Relaxed structures from a DFT study of these cases:
- Hf on Ga's site with added H near the interface of amorphous HfO2 on amorphous InGaZnO4
- Hf on Ga's site near the interface of amorphous HfO2 on amorphous InGaZnO4

They can include metastable forms and reference structures, such as a clean host or a free molecule. Learned potentials proposed many of the starting structures, and made any amorphous part.

A periodic cell (Ga19HHf41In20O160Zn20, charge +2), relaxed in r2SCAN:
261
Lattice="11 0 0 0 11 0 0 0 26.3517" pbc="T T T"
O 7.885 1.062 0.065
O 6.046 8.398 0.122
In 1.735 9.308 0.211
O 4.409 5.673 0.431
O 5.212 0.095 0.458
Ga 0.847 4.352 0.677
O 3.433 8.248 0.675
O 10.338 5.577 0.824
In 9.566 2.132 0.886
Zn 5.257 2.035 0.997
O 0.208 7.932 1.167
O 7.633 9.778 1.542
Zn 6.959 7.495 1.598
O 7.153 5.417 1.74
In 4.851 9.576 1.799
In 1.895 1.039 1.863
O 0.745 2.835 1.939
In 9.703 9.545 1.87
O 0.781 10.262 1.857
O 1.814 5.376 1.962
Zn 7.284 0.608 2.062
O 3.652 2.176 2.16
Ga 8.999 5.503 2.157
In 3.657 6.568 2.157
O 6.603 2.41 2.412
O 8.732 7.425 2.378
Ga 0.682 6.788 2.543
O 9.283 0.834 2.638
O 9.213 3.661 2.602
Zn 2.903 3.787 2.835
O 5.323 7.761 2.8
O 3.238 10.48 2.809
Zn 6.178 4.2 2.978
O 2.063 7.77 3.24
O 5.843 10.885 3.402
O 4.46 4.854 3.483
Ga 1.688 9.615 3.541
O 10.431 5.923 3.634
Zn 4.268 1.021 3.675
In 0.073 3.835 3.73
Zn 8.176 2.486 3.866
O 10.357 9.265 3.929
O 1.258 0.648 4.061
O 1.941 3.979 4.541
In 9.102 7.59 4.537
In 10.229 0.363 4.554
In 5.802 7.357 4.769
Ga 6.867 10.465 4.827
O 7.463 6.093 4.901
O 6.801 3.347 5.026
O 7.34 8.752 4.966
O 10.168 2.643 5.145
O 8.214 0.721 5.235
O 3.885 6.667 5.234
O 3.811 1.888 5.378
O 2.203 9.483 5.374
In 3.631 4.587 5.545
In 2.083 0.658 6.013
Zn 5.555 2.159 6.045
Ga 7.173 4.766 6.141
Ga 3.04 8.024 6.083
O 6.005 0.136 6.342
O 0.018 10.727 6.45
O 9.931 7.523 6.464
O 4.811 8.522 6.725
Zn 0.388 8.809 6.72
Ga 10.709 3.082 6.851
O 5.528 5.071 6.982
Ga 7.86 0.982 7.093
O 1.834 7.516 7.338
O 0.12 4.791 7.376
O 1.091 1.952 7.473
O 8.399 4.902 7.516
Ga 4.878 10.217 7.458
O 3.088 4.347 7.579
Ga 9.813 6.107 7.576
O 9.337 2.149 7.748
O 6.644 2.294 7.684
O 3.132 10.76 7.676
Zn 5.472 7.019 7.768
Zn 1.751 5.725 8.051
O 8.518 10.597 8.111
In 10.521 0.418 8.378
Zn 2.281 2.845 8.682
Ga 4.734 4.415 8.714
O 7.048 7.412 8.806
O 0.617 9.536 8.825
In 8.056 3.38 9.026
O 5.669 10.553 9.078
Ga 2.387 9.921 9.166
O 4.177 2.701 9.338
O 4.536 6.22 9.28
O 10.24 6.754 9.322
Zn 5.744 1.515 9.372
In 7.551 9.303 9.375
O 3.705 8.766 9.792
O 6.328 4.331 9.935
O 2.071 5.704 9.988
Ga 10.917 8.381 10.11
O 7.493 1.738 10.276
O 10.531 0.786 10.379
O 1.547 2.861 10.525
In 6.358 6.405 10.544
Ga 3.175 7.099 10.464
O 2.709 0.096 10.568
O 9.344 3.898 10.576
Ga 9.703 5.686 10.742
O 9.281 9.076 10.692
O 1.446 8.078 11.117
Hf 4.694 10.186 11.059
O 6.439 9.134 11.203
Ga 1.619 4.524 11.339
In 3.343 2.102 11.393
In 8.841 0.678 11.481
O 5.188 1.143 11.523
O 8.211 6.385 11.562
Zn 0.974 0.435 11.667
Zn 6.541 2.891 11.765
O 0.053 5.335 11.935
O 4.603 6.815 11.856
O 3.305 4.109 12.081
H 7.115 10.05 12.32
In 9.88 3.296 12.566
In 8.701 8.302 12.605
O 0.192 9.891 12.613
O 4.199 9.56 12.838
O 7.953 2.099 12.936
Ga 4.425 5.263 12.856
O 7.848 10.42 12.907
O 6.093 4.414 13.029
Ga 1.074 8.304 12.991
O 2.48 1.059 13.133
O 10.662 1.457 13.058
O 10.423 7.463 13.446
Zn 5.435 8.209 13.426
O 2.034 6.695 13.486
O 0.972 3.808 13.562
Zn 7.648 5.696 13.644
O 7.158 7.563 13.716
O 9.334 4.665 13.995
Zn 10.375 10.682 14.073
Hf 0.268 5.691 14.159
Zn 3.161 10.405 14.191
Hf 1.377 2.099 14.481
Hf 7.329 1.045 14.663
O 4.267 5.562 14.683
O 1.842 8.883 14.739
O 5.576 2.268 15.062
Hf 2.989 7.156 15.3
O 4.703 8.241 15.276
O 8.913 10.923 15.282
Hf 5.614 4.249 15.409
O 0.63 0.326 15.513
O 7.296 5.191 15.618
O 6.034 10.845 15.734
O 8.314 2.376 15.779
O 2.809 2.628 15.805
O 1.663 5.628 15.84
O 10.959 2.782 15.872
O 10.208 6.01 15.917
O 3.271 10.789 16.061
Hf 9.156 4.29 16.189
Hf 9.914 1.167 16.575
Hf 4.499 1.27 16.553
Hf 5.823 9.037 16.773
Hf 1.266 9.739 16.755
O 7.501 8.049 16.915
O 2.369 7.872 17.14
O 10.778 8.257 17.138
O 5.332 4.277 17.327
Hf 1.755 3.37 17.49
Hf 0.58 6.407 17.458
O 10.871 4.324 17.64
O 10.456 10.613 17.788
O 8.278 4.653 17.939
O 5.056 7.41 17.878
O 5.845 1.479 18.036
O 3.454 2.284 18.243
Hf 6.729 6.126 18.164
Hf 9.018 8.753 18.15
O 9.3 1.985 18.305
O 2.224 10.27 18.362
O 5.078 9.933 18.503
O 7.941 10.413 18.538
O 2.098 5.147 18.557
O 1.01 1.992 18.651
Hf 3.527 8.508 19.024
Hf 5.205 3.218 19.16
O 8.091 7.201 19.213
Hf 9.817 3.782 19.305
O 10.568 6.132 19.309
Hf 6.301 0.256 19.75
Hf 9.661 0.417 19.651
Hf 2.539 0.85 19.695
O 5.818 5.297 19.691
O 1.649 7.776 19.69
O 9.971 8.979 19.963
O 6.828 2.504 20.17
O 4.541 1.279 20.361
Hf 1.373 5.774 20.383
O 8.607 4.779 20.518
O 0.508 0.178 20.608
O 2.987 9.932 20.616
O 0.404 4.042 20.713
O 4.26 7.6 20.651
O 9.675 2.208 20.759
O 4.144 3.832 20.781
O 8.1 0.166 20.919
Hf 9.246 6.677 20.923
Hf 0.778 9.13 21.052
O 2.256 2.006 21.386
O 5.976 9.926 21.438
Hf 4.671 5.72 21.585
Hf 7.536 3.536 21.744
O 0.151 7.022 21.748
Hf 0.364 2.249 21.877
O 7.909 7.832 21.865
O 2.545 5.931 21.985
Hf 4.118 2.338 22.314
O 6.51 5.205 22.273
Hf 4.175 9.227 22.254
Hf 7.888 9.78 22.401
O 2.075 8.684 22.605
O 10.076 9.549 22.567
O 4.022 0.229 22.836
O 8.95 5.627 22.847
O 6.155 2.426 22.878
O 5.078 7.385 23.087
O 4.149 4.292 23.197
O 8.716 2.887 23.265
O 0.597 0.815 23.445
O 0.408 3.405 23.514
Hf 1.535 6.953 23.452
Hf 7.25 6.721 23.56
O 8.518 0.107 24.023
O 7.238 8.763 24.122
O 3.266 2.132 24.297
Hf 9.674 4.428 24.355
Hf 10.397 10.415 24.373
O 3.966 9.268 24.512
O 6.129 0.307 24.558
Hf 7.305 2.006 24.582
O 0.1 6.014 24.595
O 2.955 6.333 24.712
Hf 4.134 0.247 24.861
O 5.899 5.84 24.881
O 0.615 8.618 24.89
Hf 1.198 2.062 24.985
Hf 3.987 4.332 25.159
O 8.497 6.378 25.244
Hf 4.588 7.416 25.294
O 8.203 3.639 25.603
O 5.563 3.059 25.725
Hf 7.271 10.025 25.791
O 10.818 0.785 25.93
O 10.724 3.321 25.899
Hf 10.166 7.274 25.862
O 9.308 9.249 25.924
O 2.24 3.699 25.992
O 2.393 0.374 26.103
Zn 6.788 4.811 26.281

A periodic cell (Ga19HHf41In20O160Zn20), relaxed in r2SCAN:
261
Lattice="11 0 0 0 11 0 0 0 26.3517" pbc="T T T"
O 7.861 1.046 0.059
O 6.048 8.398 0.107
In 1.727 9.313 0.222
O 4.379 5.71 0.442
O 5.177 0.09 0.458
Ga 0.876 4.345 0.714
O 3.437 8.268 0.671
In 9.521 2.178 0.878
O 10.382 5.603 0.898
Zn 5.237 2.028 0.994
O 0.214 7.969 1.112
O 7.616 9.78 1.536
Zn 6.984 7.516 1.599
O 7.184 5.438 1.697
In 4.84 9.573 1.815
In 9.695 9.585 1.844
O 0.748 10.3 1.834
In 1.88 1.051 1.892
O 0.757 2.855 1.983
O 1.847 5.372 1.984
Zn 7.27 0.607 2.06
O 3.658 2.159 2.185
Ga 8.996 5.521 2.244
In 3.641 6.609 2.213
O 8.796 7.469 2.296
O 6.622 2.433 2.359
Ga 0.649 6.772 2.462
O 9.267 0.851 2.614
O 9.223 3.668 2.652
O 5.364 7.76 2.786
O 3.2 10.452 2.827
Zn 2.944 3.777 2.884
Zn 6.19 4.226 2.902
O 1.98 7.83 3.126
O 5.841 10.875 3.385
O 4.502 4.884 3.458
O 10.461 5.94 3.643
Ga 1.606 9.621 3.555
Zn 4.226 0.948 3.704
Zn 8.126 2.475 3.846
In 0.107 3.856 3.79
O 10.336 9.316 3.913
O 1.221 0.643 4.069
O 7.67 6.021 4.527
In 9.129 7.63 4.504
In 10.188 0.403 4.569
O 2 4.002 4.581
In 5.798 7.228 4.762
Ga 6.841 10.414 4.827
O 3.68 6.838 4.929
O 6.758 3.322 5.026
O 7.305 8.691 4.977
O 8.16 0.735 5.189
O 10.214 2.636 5.193
O 3.745 1.742 5.386
O 2.041 9.443 5.415
In 3.663 4.824 5.528
Ga 7.265 4.855 5.894
In 1.999 0.664 6.054
Zn 5.43 2.2 6.06
Ga 2.988 8.025 6.098
O 5.976 0.129 6.309
O 5.649 5.661 6.33
O 9.933 7.544 6.453
O 10.96 10.775 6.477
O 4.746 8.511 6.683
Zn 0.393 8.83 6.732
Ga 10.65 3.062 6.936
Ga 7.752 1.018 7.058
O 0.108 4.783 7.351
O 8.359 4.933 7.381
O 1.828 7.45 7.388
Ga 4.836 10.199 7.406
O 3.298 4.492 7.542
Ga 9.807 6.11 7.546
O 1.012 1.935 7.616
O 6.49 2.288 7.686
Zn 5.554 7.033 7.735
O 3.089 10.738 7.652
O 9.201 2.186 7.757
O 8.458 10.584 7.969
Zn 1.758 5.616 8.058
In 10.383 0.404 8.422
O 7.19 7.347 8.69
O 0.583 9.538 8.825
In 7.836 3.529 8.933
O 5.591 10.494 9.027
Zn 2.067 2.248 9.156
Ga 4.223 4.545 9.207
O 4.491 6.467 9.242
Ga 2.35 10.002 9.193
O 10.322 6.651 9.287
In 7.675 9.224 9.304
Zn 5.569 1.502 9.419
O 3.955 2.687 9.542
O 6.084 4.514 9.913
O 3.587 8.883 9.966
O 2.386 5.367 10.056
Ga 10.957 8.288 10.059
O 2.293 0.421 10.326
O 7.2 2.111 10.309
O 10.171 0.898 10.404
O 9.222 3.941 10.485
In 6.355 6.534 10.533
Ga 3.133 7.096 10.512
H 7.254 10.622 10.504
O 9.351 8.919 10.64
Ga 9.694 5.685 10.752
O 1.387 2.725 10.944
O 1.421 7.861 11.091
O 6.486 8.596 11.148
Hf 4.991 9.913 11.059
In 8.364 0.654 11.353
O 5.154 0.861 11.452
Zn 0.714 0.584 11.562
In 3.396 1.913 11.606
Ga 1.697 4.409 11.605
O 8.215 6.349 11.604
Zn 6.651 3.207 11.79
O 0.048 5.254 11.915
O 4.514 6.767 11.883
O 3.485 3.97 12.12
In 9.867 3.208 12.415
In 8.601 8.396 12.575
O 0.38 9.959 12.607
O 4.252 9.486 12.833
O 7.959 2.121 12.912
Ga 4.441 5.257 12.902
Ga 1.067 8.309 12.987
O 6.15 4.496 13.112
O 8.236 10.471 13.108
O 10.802 1.548 13.189
O 2.678 1.012 13.34
O 10.409 7.473 13.391
O 2.032 6.697 13.487
Zn 5.477 8.162 13.494
O 1.2 3.901 13.575
Zn 7.773 5.724 13.653
O 7.197 7.552 13.809
Zn 10.242 10.71 13.929
O 9.416 4.572 13.962
Hf 0.245 5.695 14.13
Zn 3.227 10.32 14.22
Hf 1.438 2.114 14.463
Hf 7.488 0.927 14.662
O 4.27 5.519 14.729
O 1.86 8.847 14.783
O 5.695 2.245 15.073
Hf 2.985 7.117 15.314
O 4.705 8.202 15.312
Hf 5.673 4.218 15.401
O 9.023 10.87 15.478
O 0.715 0.32 15.552
O 7.359 5.155 15.615
O 8.479 2.341 15.735
O 6.124 10.816 15.73
O 2.907 2.619 15.836
O 0.124 2.814 15.923
O 1.656 5.615 15.855
O 10.206 6.001 15.902
O 3.405 10.71 16.108
Hf 9.189 4.26 16.186
Hf 4.541 1.272 16.523
Hf 10.06 1.169 16.614
Hf 1.281 9.717 16.742
Hf 5.815 9.046 16.779
O 7.494 8.062 16.933
O 10.784 8.248 17.14
O 2.379 7.836 17.166
O 5.397 4.28 17.337
Hf 1.771 3.359 17.46
Hf 0.579 6.395 17.454
O 10.873 4.329 17.662
O 8.295 4.635 17.946
O 5.061 7.396 17.904
O 10.481 10.592 17.863
O 5.848 1.463 18.045
Hf 9.025 8.762 18.144
Hf 6.726 6.114 18.167
O 9.326 1.988 18.322
O 3.47 2.291 18.265
O 2.243 10.244 18.365
O 5.104 9.905 18.548
O 1.027 1.943 18.593
O 2.102 5.143 18.563
O 7.952 10.409 18.587
Hf 3.53 8.493 19.024
Hf 5.208 3.214 19.156
O 8.099 7.191 19.202
Hf 9.804 3.799 19.311
O 10.575 6.119 19.324
Hf 9.64 0.433 19.66
Hf 2.545 0.841 19.671
O 5.822 5.297 19.708
O 1.653 7.768 19.707
Hf 6.294 0.242 19.761
O 9.963 8.897 19.991
O 6.833 2.506 20.166
O 4.546 1.27 20.372
Hf 1.376 5.761 20.381
O 8.61 4.797 20.544
O 0.489 0.175 20.613
O 2.98 9.926 20.624
O 0.419 4.02 20.71
O 4.253 7.592 20.668
O 9.662 2.221 20.783
O 4.152 3.827 20.791
O 8.089 0.177 20.947
Hf 9.251 6.711 20.915
Hf 0.78 9.123 21.047
O 2.256 1.994 21.369
O 5.97 9.916 21.455
Hf 4.665 5.714 21.597
Hf 7.53 3.533 21.739
O 0.154 7.014 21.762
Hf 0.368 2.235 21.872
O 7.883 7.825 21.863
O 2.541 5.924 21.993
Hf 4.111 2.328 22.316
O 6.506 5.196 22.289
Hf 4.166 9.218 22.258
Hf 7.882 9.775 22.405
O 2.067 8.682 22.609
O 10.059 9.549 22.571
O 4.013 0.219 22.837
O 6.145 2.413 22.871
O 8.954 5.649 22.871
O 5.081 7.38 23.099
O 4.144 4.283 23.213
O 8.688 2.902 23.28
O 0.6 0.811 23.449
O 0.391 3.397 23.515
Hf 1.52 6.955 23.457
Hf 7.242 6.715 23.562
O 8.504 0.112 24.019
O 7.252 8.751 24.126
O 3.247 2.115 24.288
Hf 9.679 4.422 24.356
Hf 10.387 10.418 24.372
O 3.946 9.261 24.514
O 6.109 0.296 24.555
Hf 7.285 1.994 24.586
O 0.087 6.018 24.613
O 2.945 6.332 24.708
Hf 4.111 0.239 24.863
O 5.884 5.825 24.887
O 0.597 8.626 24.882
Hf 1.192 2.064 24.997
Hf 4.002 4.346 25.18
O 8.476 6.33 25.277
Hf 4.574 7.412 25.319
O 8.24 3.59 25.645
O 5.566 3.051 25.717
Hf 7.257 10.021 25.79
O 10.778 0.815 25.915
O 10.745 3.352 25.922
Hf 10.143 7.273 25.874
O 9.292 9.253 25.913
O 2.261 3.683 26.01
O 2.368 0.385 26.104
Zn 6.868 4.846 26.246

A periodic cell (Ga19HHf41In20O160Zn20), relaxed in r2SCAN:
261
Lattice="11 0 0 0 11 0 0 0 26.3517" pbc="T T T"
O 7.888 1.041 0.05
O 6.063 8.395 0.084
In 1.727 9.323 0.225
O 4.379 5.713 0.437
O 5.191 0.085 0.472
Ga 0.864 4.346 0.717
O 3.438 8.273 0.671
In 9.534 2.159 0.897
O 10.374 5.602 0.878
Zn 5.234 2.025 0.994
O 0.21 7.969 1.116
O 7.622 9.775 1.528
Zn 6.98 7.494 1.573
O 7.18 5.422 1.68
In 4.842 9.566 1.823
In 9.693 9.567 1.849
O 0.744 10.298 1.841
In 1.882 1.043 1.91
O 0.753 2.846 1.984
O 1.841 5.372 1.981
Zn 7.261 0.589 2.067
O 3.659 2.151 2.192
Ga 8.992 5.508 2.225
In 3.637 6.602 2.207
O 8.784 7.455 2.291
O 6.627 2.415 2.352
Ga 0.648 6.773 2.467
O 9.252 0.852 2.644
O 9.221 3.659 2.64
O 5.367 7.744 2.77
O 3.2 10.443 2.834
Zn 2.939 3.776 2.873
Zn 6.194 4.204 2.888
O 1.983 7.826 3.128
O 4.508 4.87 3.447
O 5.844 10.853 3.409
O 10.457 5.929 3.632
Ga 1.609 9.613 3.57
Zn 4.235 0.94 3.707
Zn 8.137 2.443 3.849
In 0.095 3.844 3.793
O 10.33 9.288 3.913
O 1.217 0.615 4.087
O 7.672 5.967 4.512
In 9.118 7.598 4.499
In 10.178 0.372 4.583
O 1.991 3.995 4.567
In 5.797 7.171 4.737
O 3.684 6.812 4.928
Ga 6.817 10.368 4.863
O 6.762 3.249 5.034
O 7.288 8.642 4.985
O 8.152 0.666 5.232
O 10.183 2.618 5.182
O 3.737 1.732 5.381
O 2.047 9.418 5.436
In 3.664 4.787 5.521
Ga 7.266 4.793 5.878
In 2.014 0.625 6.072
Zn 5.409 2.156 6.091
Ga 3.001 7.994 6.112
O 5.646 5.596 6.295
O 5.966 0.065 6.365
O 9.911 7.505 6.449
O 10.94 10.739 6.474
O 4.749 8.466 6.715
Zn 0.386 8.783 6.721
Ga 10.622 3.025 6.931
Ga 7.715 0.97 7.084
O 0.066 4.746 7.357
O 8.327 4.874 7.386
O 1.815 7.379 7.359
O 3.294 4.391 7.523
Ga 9.757 6.074 7.547
Ga 4.862 10.12 7.513
O 0.994 1.907 7.606
O 6.45 2.238 7.718
Zn 5.581 6.957 7.703
O 3.129 10.739 7.681
O 9.176 2.152 7.759
Zn 1.751 5.535 8.002
O 8.415 10.593 8.09
In 10.376 0.364 8.419
O 7.19 7.269 8.695
O 0.567 9.511 8.771
In 7.794 3.444 8.934
O 5.679 10.393 9.127
Zn 2.047 2.201 9.161
Ga 4.21 4.481 9.21
O 4.508 6.36 9.17
Ga 2.328 9.977 9.192
O 10.233 6.63 9.284
In 7.547 9.184 9.295
Zn 5.49 1.361 9.465
O 3.956 2.638 9.567
O 3.598 8.814 9.813
O 6.117 4.453 9.996
O 2.372 5.309 9.993
Ga 10.898 8.277 10.001
O 2.209 0.419 10.284
O 7.142 1.937 10.309
O 10.147 0.94 10.377
Ga 3.106 7.054 10.369
O 9.029 3.936 10.592
In 6.34 6.555 10.561
O 9.306 9.022 10.553
Ga 9.64 5.665 10.757
O 1.393 7.811 10.947
O 1.407 2.728 10.958
O 6.49 8.707 11.101
Hf 4.741 9.71 11.325
O 4.978 0.653 11.415
In 8.383 0.702 11.363
Zn 0.685 0.595 11.551
In 3.386 1.945 11.622
Ga 1.715 4.422 11.598
O 8.219 6.431 11.617
Zn 6.745 3.379 11.721
O 4.497 6.832 11.731
O 0.028 5.209 11.874
O 3.514 4.043 12.119
In 9.879 3.27 12.491
In 8.8 8.44 12.542
O 3.212 9.309 12.572
O 0.331 9.956 12.552
Ga 1.397 8.437 12.828
O 7.918 2.203 12.893
Ga 4.406 5.419 12.891
O 8.231 10.516 13.001
O 6.153 4.642 13.096
O 10.798 1.577 13.187
H 5.536 10.064 13.199
O 10.594 7.528 13.284
O 2.707 1.126 13.391
O 2.165 6.727 13.447
O 1.205 3.953 13.589
Zn 7.778 5.831 13.684
O 7.453 7.701 13.887
Zn 10.293 10.718 13.936
O 9.441 4.67 13.976
Zn 5.956 8.764 13.984
Hf 0.322 5.822 14.102
Zn 3.163 10.36 14.195
Hf 1.421 2.177 14.483
Hf 7.423 0.995 14.621
O 4.332 5.627 14.736
O 1.823 8.848 14.868
O 5.649 2.284 15.046
Hf 3.082 7.243 15.319
Hf 5.691 4.274 15.364
O 8.954 10.902 15.383
O 0.65 0.343 15.537
O 4.809 8.355 15.464
O 7.383 5.189 15.622
O 8.43 2.386 15.702
O 1.72 5.746 15.826
O 6.118 10.86 15.771
O 2.869 2.676 15.875
O 0.064 2.833 15.936
O 10.266 6.045 15.895
O 3.314 10.816 16.066
Hf 9.24 4.312 16.153
Hf 4.523 1.304 16.517
Hf 9.97 1.183 16.561
Hf 1.28 9.748 16.725
O 7.551 7.864 16.929
Hf 6.019 9.157 17.044
O 2.446 7.875 17.212
O 10.817 8.267 17.152
O 5.417 4.33 17.314
Hf 0.644 6.433 17.436
Hf 1.77 3.357 17.514
O 10.908 4.365 17.673
O 10.358 10.603 17.804
O 8.34 4.633 17.934
O 5.863 1.522 18.037
O 5.165 7.514 18.026
Hf 6.781 6.118 18.126
Hf 9.027 8.695 18.14
O 9.294 1.951 18.317
O 3.471 2.303 18.288
O 7.579 10.12 18.332
O 2.176 10.283 18.387
O 2.134 5.154 18.574
O 4.943 10.047 18.591
O 0.997 1.966 18.667
Hf 3.526 8.532 19.034
Hf 5.232 3.265 19.15
Hf 9.816 3.747 19.281
O 10.596 6.186 19.325
O 8.137 7.171 19.253
Hf 6.289 0.29 19.724
Hf 9.814 0.409 19.664
Hf 2.581 0.844 19.698
O 5.84 5.311 19.695
O 1.664 7.79 19.73
O 9.989 9.092 19.936
O 6.84 2.527 20.186
O 4.566 1.292 20.396
Hf 1.379 5.781 20.373
O 8.637 4.747 20.524
O 2.981 9.942 20.649
O 8.138 0.086 20.737
O 0.582 0.203 20.661
O 0.402 4.058 20.719
O 4.26 7.624 20.693
O 9.728 2.18 20.774
O 4.17 3.851 20.789
Hf 9.262 6.634 20.935
Hf 0.811 9.134 21.067
O 2.284 2.04 21.381
O 6.001 9.961 21.468
Hf 4.671 5.739 21.576
Hf 7.524 3.571 21.759
O 0.148 7.048 21.767
Hf 0.401 2.276 21.889
O 7.942 7.83 21.864
O 2.542 5.935 21.989
Hf 4.129 2.352 22.323
O 6.509 5.236 22.278
Hf 4.191 9.237 22.27
Hf 7.915 9.785 22.344
O 10.099 9.585 22.547
O 2.091 8.688 22.627
O 4.022 0.241 22.849
O 6.164 2.433 22.89
O 8.94 5.614 22.859
O 5.101 7.405 23.112
O 4.156 4.301 23.209
O 8.721 2.902 23.258
O 0.616 0.835 23.459
O 0.415 3.424 23.537
Hf 1.528 6.96 23.454
Hf 7.243 6.745 23.569
O 8.516 0.144 23.962
O 7.281 8.789 24.087
O 3.266 2.141 24.306
Hf 9.687 4.423 24.36
Hf 10.392 10.436 24.363
O 3.962 9.277 24.522
O 6.119 0.314 24.572
Hf 7.324 1.987 24.573
O 0.085 6.028 24.602
O 2.946 6.334 24.705
Hf 4.123 0.254 24.872
O 5.891 5.837 24.885
O 0.601 8.639 24.881
Hf 1.203 2.067 25.015
Hf 3.994 4.345 25.174
O 8.482 6.363 25.256
Hf 4.573 7.414 25.318
O 8.233 3.603 25.617
O 5.565 3.07 25.737
Hf 7.261 10.021 25.779
O 10.79 0.806 25.921
O 10.736 3.339 25.93
Hf 10.148 7.286 25.864
O 9.294 9.268 25.896
O 2.253 3.696 26.017
O 2.379 0.396 26.115
Zn 6.829 4.809 26.242
